Relaxed structures from a DFT study of these cases:
- F on Si's site in NiSi (Pnma)
- interstitial F in NiSi (Pnma)
- off-center F on Ni's site in NiSi (Pnma)

They can include metastable forms and reference structures, such as a clean host or a free molecule. Learned potentials proposed many of the starting structures, and made any amorphous part.

A periodic cell (FNi96Si96), relaxed in r2SCAN:
193
Lattice="-10.2237 10.0283 0 10.2237 10.0283 0 0 -10.0283 -11.1466" pbc="T T T"
Si 0.91 -5.845 -10.684
Si -4.193 -2.504 -10.682
Si 0.912 -2.505 -10.68
Si 5.931 -2.528 -10.674
Si -4.194 0.842 -10.683
Si 0.909 0.837 -10.682
Si 6.041 0.816 -10.66
Si -4.208 4.177 -10.68
Si 0.926 4.165 -10.678
Si 6.025 4.169 -10.678
Si -9.239 0.887 -10.647
Si 1.061 7.483 -10.617
Ni -2.595 -4.181 -10.094
Ni 2.505 -4.182 -10.088
Ni -7.686 -0.824 -10.091
Ni -2.592 -0.832 -10.092
Ni 2.507 -0.834 -10.086
Ni -7.693 2.532 -10.084
Ni -2.594 2.513 -10.09
Ni 2.516 2.498 -10.087
Ni 7.637 2.502 -10.096
Ni -2.616 5.85 -10.066
Ni 2.545 5.811 -10.086
Ni 7.527 -0.968 -9.963
Ni -0.043 -7.518 -9.409
Ni -0.044 -4.174 -9.412
Ni -5.143 -0.829 -9.415
Ni -0.042 -0.833 -9.413
Ni 5.05 -0.838 -9.393
Ni -5.147 2.509 -9.409
Ni -0.039 2.506 -9.411
Ni 5.074 2.494 -9.404
Ni -5.171 5.83 -9.398
Ni -0.029 5.836 -9.395
Ni 5.079 5.853 -9.415
Ni -0.013 9.181 -9.356
Si -1.639 -5.852 -8.831
Si -1.643 -2.506 -8.824
Si 3.456 -2.512 -8.816
Si -6.748 0.849 -8.82
Si -1.641 0.838 -8.821
Si 3.465 0.834 -8.814
Si 8.566 0.802 -8.845
Si -6.763 4.183 -8.808
Si -1.646 4.179 -8.812
Si 3.489 4.158 -8.817
Si 3.487 7.521 -8.823
Si -1.656 7.463 -8.701
Si 1.632 -4.176 -7.889
Si -3.462 -0.831 -7.894
Si 1.635 -0.835 -7.888
Si -8.59 2.505 -7.894
Si -3.469 2.507 -7.892
Si 1.641 2.507 -7.891
Si 6.769 2.501 -7.906
Si -3.496 5.841 -7.87
Si 1.664 5.847 -7.891
Si 6.758 5.854 -7.896
Si 1.676 9.192 -7.88
Si -3.505 9.171 -7.819
Ni 0.036 -5.845 -7.309
Ni 0.035 -2.502 -7.302
Ni -5.067 0.834 -7.303
Ni 0.038 0.832 -7.305
Ni 5.151 0.838 -7.303
Ni -5.079 4.169 -7.307
Ni 0.049 4.19 -7.321
Ni 5.169 4.176 -7.313
Ni -5.095 7.51 -7.29
Ni 0.066 7.513 -7.283
Ni 5.163 7.534 -7.306
Ni 0.032 10.853 -7.315
Ni -2.51 -2.503 -6.626
Ni 2.585 -2.506 -6.619
Ni -2.512 0.84 -6.623
Ni 2.595 0.837 -6.622
Ni -7.633 4.175 -6.626
Ni -2.519 4.183 -6.627
Ni 2.618 4.181 -6.634
Ni 7.712 4.178 -6.634
Ni -2.527 7.497 -6.567
Ni 2.611 7.521 -6.625
Ni -2.515 10.863 -6.625
Ni 2.597 10.866 -6.622
Si -0.903 2.522 -6.059
Si 4.214 5.854 -6.053
Si -0.917 12.532 -6.051
Si -0.909 -4.179 -6.036
Si -0.914 -0.832 -6.021
Si 4.194 -0.834 -6.037
Si -6.034 2.502 -6.045
Si 4.214 2.51 -6.047
Si -6.038 5.841 -6.035
Si -0.909 5.842 -6.025
Si -0.916 9.187 -6.033
Si 4.207 9.198 -6.028
Si 0.905 -2.504 -5.097
Si -4.187 0.838 -5.102
Si 0.917 0.856 -5.105
Si -4.214 4.191 -5.125
Si 0.937 4.211 -5.144
Si 6.037 4.181 -5.117
Si -4.219 7.515 -5.088
Si 0.924 7.523 -5.102
Si 6.039 7.539 -5.106
Si -4.194 10.863 -5.11
Si 0.907 10.862 -5.115
Si 0.912 14.197 -5.122
Ni -2.602 2.553 -4.566
Ni -2.582 -0.822 -4.491
Ni 2.515 -0.832 -4.528
Ni 2.536 2.523 -4.542
Ni -7.711 5.847 -4.524
Ni -2.598 5.846 -4.512
Ni 2.531 5.864 -4.531
Ni 7.631 5.862 -4.53
Ni -2.594 9.186 -4.514
Ni 2.516 9.198 -4.523
Ni -2.592 12.531 -4.525
Ni 2.509 12.526 -4.526
Ni -5.177 2.513 -3.862
Ni -0.014 2.58 -3.895
Ni 5.064 5.857 -3.862
Ni -0.031 15.851 -3.853
Ni -0.037 -0.817 -3.839
Ni 5.078 2.51 -3.849
Ni -5.162 5.842 -3.836
Ni -0.031 5.85 -3.841
Ni -5.147 9.198 -3.841
Ni -0.044 9.192 -3.839
Ni 5.086 9.198 -3.832
Ni -0.045 12.537 -3.848
Si 3.475 0.836 -3.266
Si -1.619 0.935 -3.288
Si -6.762 4.167 -3.256
Si 3.491 4.198 -3.27
Si -6.752 7.53 -3.261
Si 3.469 7.535 -3.257
Si -1.643 10.862 -3.253
Si 3.463 10.861 -3.253
Si -1.648 14.208 -3.262
Si -1.636 4.19 -3.25
Si -1.642 7.516 -3.25
Si 8.603 7.524 -3.225
Si -3.507 2.576 -2.394
Si 1.717 2.585 -2.375
Si 6.725 5.804 -2.37
Si -3.475 5.846 -2.322
Si 1.649 5.859 -2.334
Si -8.584 9.174 -2.33
Si -3.472 9.196 -2.317
Si 1.637 9.194 -2.324
Si 6.744 9.215 -2.279
Si -3.471 12.532 -2.333
Si 1.631 12.532 -2.33
Si 1.694 15.836 -2.343
Ni 0.248 1.063 -1.875
Ni -5.083 4.176 -1.736
Ni 0.053 4.198 -1.742
Ni 5.146 4.169 -1.736
Ni -5.067 7.517 -1.736
Ni 0.036 7.521 -1.733
Ni 5.12 7.512 -1.733
Ni -5.072 10.871 -1.737
Ni 0.037 10.864 -1.734
Ni 5.113 10.86 -1.728
Ni 0.039 14.215 -1.739
Ni 0.096 17.36 -1.746
Ni -2.522 4.177 -1.055
Ni 2.604 4.202 -1.051
Ni 7.582 7.409 -1.056
Ni -7.591 7.51 -1.067
Ni -2.516 7.52 -1.054
Ni 2.585 7.52 -1.055
Ni -7.598 10.867 -1.067
Ni -2.516 10.871 -1.054
Ni 2.586 10.869 -1.053
Ni 7.574 11.081 -1.125
Ni -2.532 14.2 -1.055
F 9.259 9.793 -0.975
Ni 2.605 14.178 -1.049
Si -0.89 2.53 -0.476
Si -6.011 5.84 -0.467
Si -0.917 5.85 -0.463
Si 4.185 5.838 -0.46
Si -6.011 9.196 -0.469
Si -0.917 9.194 -0.464
Si 4.177 9.196 -0.463
Si -6.025 12.536 -0.46
Si -0.915 12.54 -0.465
Si 4.207 12.525 -0.448
Si -0.932 15.796 -0.429
Si -0.997 18.461 -0.072

A periodic cell (FNi96Si96), relaxed in r2SCAN:
193
Lattice="-10.2237 10.0283 0 10.2237 10.0283 0 0 -10.0283 -11.1466" pbc="T T T"
Si 0.912 -5.847 -10.678
Si -4.195 -2.5 -10.682
Si 0.913 -2.507 -10.685
Si 6.019 -2.52 -10.672
Si -4.194 0.836 -10.675
Si 0.912 0.836 -10.685
Si 6.002 0.836 -10.666
Si -4.195 4.172 -10.682
Si 0.913 4.178 -10.685
Si 6.019 4.192 -10.672
Si 0.912 7.518 -10.678
Si -9.244 0.836 -10.51
Ni -2.595 -4.172 -10.095
Ni 2.515 -4.175 -10.095
Ni -7.696 -0.859 -10.075
Ni -2.593 -0.836 -10.091
Ni 2.516 -0.836 -10.101
Ni 7.609 -0.845 -10.077
Ni -7.696 2.53 -10.075
Ni -2.593 2.507 -10.091
Ni 2.516 2.507 -10.101
Ni 7.609 2.516 -10.077
Ni -2.595 5.844 -10.095
Ni 2.515 5.846 -10.095
Ni -0.045 -7.485 -9.367
Ni -0.04 -4.176 -9.416
Ni -5.149 -0.835 -9.408
Ni -0.04 -0.837 -9.419
Ni 5.071 -0.843 -9.413
Ni -5.149 2.506 -9.408
Ni -0.04 2.509 -9.419
Ni 5.071 2.515 -9.413
Ni -5.153 5.842 -9.41
Ni -0.04 5.847 -9.416
Ni 5.071 5.858 -9.41
Ni -0.045 9.157 -9.367
Si -1.649 -5.837 -8.815
Si -1.651 -2.509 -8.826
Si 3.477 -2.507 -8.839
Si -6.759 0.836 -8.83
Si -1.646 0.836 -8.824
Si 3.481 0.836 -8.843
Si 8.582 0.836 -8.826
Si -6.752 4.189 -8.816
Si -1.651 4.18 -8.826
Si 3.477 4.179 -8.839
Si -1.649 7.508 -8.815
Si 3.472 7.51 -8.816
Si 1.644 -4.18 -7.908
Si -3.468 -0.835 -7.891
Si 1.646 -0.835 -7.909
Si -8.578 2.519 -7.878
Si -3.468 2.506 -7.891
Si 1.646 2.507 -7.909
Si 6.75 2.507 -7.888
Si 6.75 5.843 -7.903
Si -3.474 5.856 -7.903
Si 1.644 5.851 -7.908
Si -3.474 9.192 -7.888
Si 1.646 9.181 -7.878
Ni 0.037 -5.842 -7.299
Ni 0.042 -2.514 -7.339
Ni -5.082 0.836 -7.319
Ni 0.038 0.836 -7.327
Ni 5.158 0.836 -7.312
Ni -5.074 4.184 -7.312
Ni 0.042 4.185 -7.339
Ni 5.152 4.175 -7.31
Ni -5.071 7.525 -7.31
Ni 0.037 7.514 -7.299
Ni 5.149 7.516 -7.312
Ni 0.037 10.864 -7.303
Ni 2.624 -2.508 -6.652
Ni 2.628 0.836 -6.66
Ni 2.624 4.18 -6.652
Ni -2.534 -2.525 -6.638
Ni -2.513 0.836 -6.615
Ni -7.628 4.191 -6.621
Ni -2.534 4.196 -6.638
Ni 7.705 4.179 -6.624
Ni -2.519 7.521 -6.624
Ni 2.596 7.509 -6.621
Ni -2.512 10.864 -6.626
Ni 2.586 10.864 -6.628
Si -0.926 -4.175 -6.047
Si -0.924 -0.855 -6.048
Si 4.208 -0.831 -6.036
Si -6.039 2.514 -6.048
Si -0.924 2.526 -6.048
Si 4.208 2.503 -6.036
Si -0.926 5.846 -6.047
Si 4.204 5.843 -6.04
Si -6.019 5.857 -6.04
Si -0.913 9.19 -6.038
Si 4.185 9.186 -6.048
Si -0.913 12.538 -6.038
Si 0.957 -2.589 -5.193
Si -4.244 0.836 -5.158
Si 0.966 0.836 -5.187
Si 0.957 4.26 -5.193
Si -4.238 4.213 -5.124
Si 6.027 4.171 -5.11
Si -4.197 7.528 -5.11
Si 0.911 7.513 -5.108
Si 5.986 7.487 -5.124
Si -4.193 10.864 -5.11
Si 0.913 10.864 -5.104
Si 0.911 14.215 -5.108
Ni -2.663 -0.926 -4.565
Ni -2.663 2.598 -4.565
Ni 2.531 -0.822 -4.515
Ni 2.531 2.493 -4.515
Ni -7.694 5.846 -4.521
Ni 7.624 5.848 -4.52
Ni -2.599 5.852 -4.52
Ni 2.53 5.854 -4.521
Ni -2.59 9.191 -4.518
Ni 2.511 9.188 -4.522
Ni -2.59 12.537 -4.518
Ni 2.511 12.54 -4.522
Ni 0.057 -1.066 -3.963
Ni 0.057 2.737 -3.963
Ni -5.169 2.512 -3.847
Ni 5.077 2.503 -3.838
Ni -0.035 5.839 -3.845
Ni 5.064 5.828 -3.836
Ni -5.16 5.872 -3.836
Ni -5.146 9.196 -3.838
Ni -0.041 9.19 -3.841
Ni 5.055 9.188 -3.847
Ni -0.041 12.538 -3.841
Ni -0.035 15.889 -3.845
Si -2.293 0.836 -3.309
Si -6.757 4.179 -3.252
Si -1.635 7.516 -3.254
Si 3.466 7.521 -3.252
Si -1.641 10.864 -3.252
Si 3.464 10.864 -3.252
Si -1.635 14.212 -3.254
F -0.626 0.836 -3.208
Si 3.475 0.836 -3.229
Si -1.646 4.183 -3.242
Si 3.467 4.172 -3.239
Si -6.756 7.528 -3.239
Si 8.577 7.516 -3.242
Si 1.657 2.532 -2.296
Si -3.516 2.602 -2.268
Si 1.636 5.844 -2.321
Si 6.751 5.832 -2.329
Si -3.472 5.868 -2.329
Si 6.708 9.098 -2.268
Si -8.566 9.167 -2.296
Si -3.467 9.193 -2.322
Si 1.64 9.192 -2.323
Si -3.467 12.535 -2.322
Si 1.64 12.536 -2.323
Si 1.636 15.884 -2.321
Ni -5.09 4.207 -1.727
Ni 0.04 4.153 -1.725
Ni 5.157 4.17 -1.731
Ni -5.066 7.529 -1.731
Ni 0.04 7.521 -1.735
Ni 5.133 7.492 -1.727
Ni -5.065 10.864 -1.725
Ni 0.036 10.864 -1.736
Ni 5.141 10.864 -1.729
Ni 0.04 14.207 -1.735
Ni 0.04 17.575 -1.725
Ni 0.172 0.836 -1.37
Ni -2.511 7.522 -1.053
Ni 2.592 7.517 -1.056
Ni -2.516 10.864 -1.052
Ni 2.592 10.864 -1.056
Ni -2.511 14.206 -1.053
Ni 2.592 14.211 -1.056
Ni -2.519 4.215 -1.035
Ni 2.605 4.198 -1.037
Ni -7.619 7.502 -1.037
Ni 7.705 7.484 -1.035
Ni -7.601 10.864 -1.03
Ni 7.667 10.864 -1.03
Si -0.904 5.848 -0.465
Si 4.202 5.839 -0.452
Si -6.022 5.861 -0.452
Si -6.025 9.189 -0.457
Si -0.913 9.193 -0.465
Si 4.193 9.187 -0.467
Si -6.025 12.539 -0.457
Si -0.913 12.535 -0.465
Si 4.193 12.541 -0.467
Si -0.904 15.88 -0.465
Si -0.933 2.524 -0.412
Si 9.291 9.175 -0.412

A periodic cell (FNi95Si96), relaxed in r2SCAN:
192
Lattice="-10.2237 10.0283 0 10.2237 10.0283 0 0 -10.0283 -11.1466" pbc="T T T"
Si 0.879 -5.859 -10.675
Si -4.197 -2.507 -10.678
Si 0.87 -2.508 -10.668
Si -9.307 0.832 -10.687
Si -4.203 0.847 -10.684
Si 0.897 0.835 -10.679
Si 6.005 0.81 -10.705
Si -4.208 4.193 -10.709
Si 0.924 4.178 -10.686
Si 6.022 4.163 -10.679
Si 0.936 7.522 -10.672
Si 6.247 -2.488 -10.439
Ni -2.609 -4.189 -10.089
Ni 2.475 -4.186 -10.075
Ni -7.695 -0.828 -10.088
Ni -2.607 -0.825 -10.091
Ni 2.501 -0.839 -10.078
Ni 7.658 -0.783 -10.087
Ni -7.71 2.498 -10.092
Ni -2.594 2.516 -10.096
Ni 2.52 2.501 -10.095
Ni 7.622 2.483 -10.092
Ni -2.57 5.8 -10.111
Ni 2.529 5.845 -10.089
Ni -5.159 5.869 -9.46
Ni -0.041 -7.53 -9.407
Ni -0.063 -4.184 -9.405
Ni -5.149 -0.829 -9.415
Ni -0.053 -0.834 -9.407
Ni 5.07 -0.807 -9.368
Ni -5.152 2.522 -9.422
Ni -0.036 2.511 -9.413
Ni 5.072 2.485 -9.42
Ni 5.075 5.844 -9.415
Ni -0.024 5.851 -9.41
Ni -0.025 9.191 -9.405
Si -1.652 -5.863 -8.824
Si -1.657 -2.507 -8.823
Si 3.46 -2.507 -8.826
Si -6.75 0.841 -8.822
Si -1.647 0.844 -8.826
Si 3.459 0.839 -8.804
Si 8.599 0.85 -8.791
Si -6.759 4.183 -8.83
Si -1.628 4.168 -8.809
Si 3.475 4.169 -8.827
Si -1.62 7.518 -8.827
Si 3.479 7.522 -8.818
Si 1.624 -4.18 -7.886
Si -3.475 -0.835 -7.891
Si 1.628 -0.835 -7.886
Si -8.577 2.507 -7.897
Si -3.472 2.516 -7.901
Si 1.645 2.51 -7.895
Si 6.751 2.5 -7.893
Si -3.478 5.843 -7.908
Si 6.748 5.847 -7.889
Si 1.654 5.851 -7.891
Si -3.46 9.208 -7.874
Si 1.653 9.19 -7.886
Ni 0.034 -5.857 -7.307
Ni 0.029 -2.51 -7.308
Ni -5.071 0.844 -7.317
Ni 0.035 0.845 -7.311
Ni 5.15 0.84 -7.293
Ni -5.076 4.186 -7.316
Ni 0.05 4.183 -7.302
Ni 5.151 4.169 -7.317
Ni -5.072 7.522 -7.314
Ni 0.048 7.519 -7.297
Ni 5.153 7.52 -7.293
Ni 0.054 10.863 -7.292
Ni -2.527 -2.508 -6.62
Ni 2.594 -2.508 -6.628
Ni -2.514 0.843 -6.635
Ni 2.59 0.835 -6.622
Ni -7.63 4.182 -6.63
Ni -2.516 4.187 -6.627
Ni 2.598 4.182 -6.624
Ni 7.709 4.174 -6.628
Ni -2.515 7.514 -6.637
Ni 2.607 7.518 -6.618
Ni -2.508 10.868 -6.608
Ni 2.599 10.865 -6.624
Si -0.919 -4.182 -6.038
Si -0.911 -0.833 -6.049
Si 4.199 -0.836 -6.04
Si -6.027 2.512 -6.044
Si -0.916 2.515 -6.042
Si 4.195 2.509 -6.035
Si 4.203 5.841 -6.03
Si -6.023 5.852 -6.042
Si -0.908 5.851 -6.028
Si -0.907 9.188 -6.028
Si 4.202 9.199 -6.033
Si -0.91 12.534 -6.03
Si 0.914 -2.51 -5.113
Si -4.195 0.847 -5.128
Si 0.909 0.832 -5.113
Si -4.202 4.176 -5.112
Si 0.926 4.191 -5.101
Si 6.029 4.168 -5.123
Si -4.195 7.52 -5.116
Si 0.92 7.517 -5.1
Si 6.016 7.517 -5.078
Si -4.2 10.873 -5.1
Si 0.93 10.852 -5.093
Si 0.914 14.21 -5.112
Ni -2.59 -0.84 -4.545
Ni 2.522 -0.84 -4.525
Ni -2.597 2.514 -4.526
Ni 2.511 2.504 -4.526
Ni -2.599 5.85 -4.52
Ni -7.701 5.852 -4.524
Ni 2.53 5.889 -4.492
Ni 7.627 5.855 -4.518
Ni 2.529 9.147 -4.502
Ni -2.598 9.191 -4.52
Ni -2.593 12.535 -4.516
Ni 2.517 12.54 -4.526
Ni -0.055 2.507 -3.852
Ni 5.081 5.822 -3.851
Ni 5.078 9.216 -3.853
Ni -0.037 -0.841 -3.847
Ni -5.155 2.497 -3.843
Ni 5.068 2.522 -3.835
Ni -0.041 5.849 -3.832
Ni -5.148 5.852 -3.845
Ni -5.147 9.189 -3.843
Ni -0.038 9.186 -3.833
Ni -0.045 12.538 -3.843
Ni -0.038 15.878 -3.843
Si -1.645 0.835 -3.26
Si 3.478 0.834 -3.26
Si -6.747 4.18 -3.257
Si -1.651 4.179 -3.251
Si 3.456 4.19 -3.254
Si -6.748 7.521 -3.255
Si 3.464 10.845 -3.265
Si -1.642 10.862 -3.251
Si -1.645 7.52 -3.247
Si 8.585 7.52 -3.242
Si -1.654 14.216 -3.241
Si 3.592 7.514 -3.125
Si 1.62 2.476 -2.359
Si 6.808 9.208 -2.377
Si -3.483 2.492 -2.325
Si -3.47 5.847 -2.321
Si 1.634 5.83 -2.308
Si 6.769 5.878 -2.309
Si -8.573 9.2 -2.329
Si -3.469 9.195 -2.322
Si 1.644 9.186 -2.32
Si -3.483 12.55 -2.321
Si 1.635 12.551 -2.346
Si 1.651 15.872 -2.327
Ni 0.042 0.833 -1.744
Ni -5.072 4.182 -1.735
Ni 0.019 4.166 -1.734
Ni 5.149 4.243 -1.743
Ni -5.071 7.521 -1.733
Ni 0.025 7.516 -1.724
Ni 5.142 10.822 -1.743
Ni -5.072 10.862 -1.735
Ni 0.033 10.863 -1.735
Ni 0.049 14.203 -1.743
Ni 0.078 17.551 -1.733
Ni 2.532 4.085 -1.052
Ni -2.528 4.159 -1.053
Ni -7.625 7.523 -1.057
Ni -2.518 7.521 -1.051
Ni 7.83 7.522 -1.058
Ni -7.62 10.881 -1.058
Ni -2.526 10.88 -1.055
Ni 2.557 10.912 -1.062
Ni 7.714 10.862 -1.052
Ni 2.606 14.194 -1.056
Ni 2.529 7.509 -1.042
Ni -2.499 14.193 -1.05
F 5.227 7.89 -0.749
Si -0.919 2.493 -0.461
Si 4.012 5.749 -0.516
Si -0.933 5.837 -0.463
Si -6.025 5.851 -0.466
Si -6.026 9.193 -0.467
Si -0.93 9.201 -0.465
Si 9.349 9.201 -0.457
Si 4.089 9.266 -0.465
Si -0.906 12.536 -0.464
Si 4.207 12.527 -0.474
Si -6.013 12.551 -0.472
Si -0.87 15.867 -0.466

A periodic cell (FNi96Si95), relaxed in r2SCAN:
192
Lattice="-10.2237 10.0283 0 10.2237 10.0283 0 0 -10.0283 -11.1466" pbc="T T T"
Si 0.913 -5.852 -10.683
Si -4.206 -2.507 -10.677
Si 0.915 -2.507 -10.684
Si 6.017 -2.507 -10.682
Si -9.313 0.838 -10.682
Si -4.198 0.85 -10.697
Si 0.913 0.837 -10.683
Si 6.024 0.841 -10.673
Si -4.2 4.173 -10.673
Si 0.911 4.176 -10.682
Si 6.026 4.165 -10.697
Si 0.918 7.521 -10.675
Ni -2.599 -4.187 -10.113
Ni 2.518 -4.179 -10.094
Ni -7.714 -0.828 -10.103
Ni -2.599 -0.827 -10.113
Ni 2.518 -0.835 -10.094
Ni 7.626 -0.833 -10.084
Ni -7.715 2.504 -10.086
Ni -2.593 2.504 -10.088
Ni 2.509 2.51 -10.086
Ni 7.631 2.51 -10.088
Ni -2.598 5.847 -10.084
Ni 2.509 5.842 -10.103
Ni -5.166 -0.809 -9.45
Ni 5.057 5.823 -9.45
Ni -0.04 -7.521 -9.41
Ni -0.038 -4.18 -9.417
Ni -0.038 -0.834 -9.417
Ni 5.072 -0.832 -9.411
Ni -5.152 2.505 -9.407
Ni -0.04 2.507 -9.41
Ni 5.072 2.509 -9.407
Ni -5.152 5.846 -9.411
Ni -0.041 5.848 -9.409
Ni -0.041 9.195 -9.409
Si -1.635 -2.507 -8.858
Si 3.46 7.521 -8.858
Si -1.647 -5.841 -8.821
Si 3.475 -2.507 -8.827
Si -6.761 0.833 -8.818
Si -1.647 0.827 -8.821
Si 3.47 0.839 -8.822
Si 8.579 0.839 -8.819
Si -6.754 4.176 -8.822
Si -1.644 4.175 -8.819
Si 3.463 4.181 -8.818
Si -1.644 7.521 -8.821
Si 1.643 -4.179 -7.896
Si -3.505 -0.844 -7.927
Si 1.643 -0.836 -7.896
Si -8.578 2.496 -7.887
Si -3.469 2.486 -7.885
Si 1.646 2.518 -7.887
Si 6.754 2.529 -7.885
Si -3.472 5.845 -7.892
Si 1.644 5.855 -7.897
Si 6.719 5.858 -7.927
Si -3.472 9.197 -7.892
Si 1.644 9.188 -7.897
Ni 5.101 7.521 -7.396
Ni 0.044 -5.856 -7.312
Ni 0.049 -2.507 -7.308
Ni -5.079 0.828 -7.31
Ni 0.044 0.841 -7.312
Ni 5.153 0.853 -7.304
Ni -5.071 4.161 -7.304
Ni 0.038 4.175 -7.304
Ni 5.145 4.187 -7.31
Ni -5.07 7.521 -7.305
Ni 0.04 7.521 -7.309
Ni 0.038 10.867 -7.304
Ni -2.502 -2.507 -6.785
Ni 2.613 -2.507 -6.631
Ni -2.522 0.797 -6.627
Ni 2.601 0.84 -6.627
Ni -7.623 4.174 -6.627
Ni -2.52 4.173 -6.624
Ni 2.61 4.206 -6.623
Ni 7.701 4.217 -6.627
Ni -2.523 7.521 -6.625
Ni 2.606 7.521 -6.633
Ni 2.61 10.836 -6.623
Ni -2.52 10.869 -6.624
Si -0.909 -4.18 -6.038
Si -0.909 -0.834 -6.038
Si 4.205 -0.826 -6.043
Si -6.022 2.488 -6.033
Si -0.922 2.498 -6.041
Si 4.201 2.526 -6.033
Si -6.018 5.841 -6.043
Si -0.917 5.851 -6.038
Si 4.253 5.902 -6.006
Si 4.253 9.141 -6.006
Si -0.917 9.192 -6.038
Si -0.922 12.545 -6.041
Si 0.933 -2.507 -5.124
Si -4.208 0.783 -5.1
Si 0.912 0.826 -5.115
Si -4.199 4.164 -5.107
Si 0.919 4.182 -5.114
Si 6.016 4.231 -5.1
Si -4.2 7.521 -5.108
Si 0.918 7.521 -5.115
F 6.649 7.521 -5.094
Si -4.199 10.878 -5.107
Si 0.919 10.861 -5.114
Si 0.912 14.217 -5.115
Ni 2.529 -0.831 -4.523
Ni -2.598 2.496 -4.523
Ni 2.513 2.508 -4.524
Ni -7.695 5.845 -4.523
Ni -2.599 5.848 -4.519
Ni 2.512 5.851 -4.522
Ni -2.599 9.195 -4.519
Ni 2.512 9.191 -4.522
Ni -2.598 12.546 -4.523
Ni 2.513 12.535 -4.524
Ni -2.563 -0.763 -4.439
Ni 7.661 5.777 -4.439
Ni -0.031 -0.859 -3.843
Ni -5.152 2.49 -3.842
Ni -0.037 2.503 -3.846
Ni 5.072 2.524 -3.842
Ni -5.147 5.845 -3.844
Ni -0.04 5.849 -3.841
Ni 4.996 5.796 -3.785
Ni -5.147 9.198 -3.844
Ni -0.04 9.194 -3.841
Ni 4.996 9.246 -3.785
Ni -0.037 12.539 -3.846
Ni -0.031 15.901 -3.843
Si 3.472 0.844 -3.255
Si -6.751 4.17 -3.255
Si -1.641 4.171 -3.257
Si -6.751 7.521 -3.254
Si -1.64 7.521 -3.253
Si 3.49 7.521 -3.267
Si -1.641 10.871 -3.257
Si -1.631 0.846 -3.238
Si 3.47 4.172 -3.245
Si 8.592 7.521 -3.2
Si 3.47 10.871 -3.245
Si -1.631 14.196 -3.238
Si -3.469 2.496 -2.327
Si 1.639 2.507 -2.325
Si -3.471 5.846 -2.322
Si 1.644 5.854 -2.328
Si 6.721 5.852 -2.316
Si -8.577 9.19 -2.327
Si -3.471 9.197 -2.322
Si 1.644 9.188 -2.328
Si 6.721 9.191 -2.316
Si -3.469 12.546 -2.327
Si 1.639 12.536 -2.325
Si 1.647 15.881 -2.327
Ni 0.041 0.832 -1.731
Ni 5.143 4.149 -1.701
Ni -5.073 4.165 -1.743
Ni 0.039 4.174 -1.736
Ni -5.073 7.521 -1.736
Ni 0.037 7.521 -1.734
Ni 5.149 7.521 -1.738
Ni -5.073 10.877 -1.743
Ni 0.039 10.868 -1.736
Ni 5.143 10.893 -1.701
Ni 0.041 14.21 -1.731
Ni 0.052 17.55 -1.717
Ni -2.515 4.171 -1.062
Ni 2.591 4.179 -1.053
Ni -7.625 7.521 -1.054
Ni -2.524 7.521 -1.056
Ni 2.594 7.521 -1.056
Ni -7.634 10.865 -1.058
Ni -2.515 10.871 -1.062
Ni 2.591 10.863 -1.053
Ni 2.589 14.206 -1.058
Ni 7.708 7.521 -1.025
Ni 7.705 10.858 -1.046
Ni -2.519 14.213 -1.046
Si -0.915 2.505 -0.46
Si -6.031 5.84 -0.48
Si -0.913 5.847 -0.47
Si 4.197 5.846 -0.467
Si -6.031 9.203 -0.48
Si -0.913 9.196 -0.47
Si 4.197 9.197 -0.467
Si 9.307 9.193 -0.456
Si -0.915 12.537 -0.46
Si -0.916 15.878 -0.456
Si -6.036 12.525 -0.447
Si 4.188 12.546 -0.447
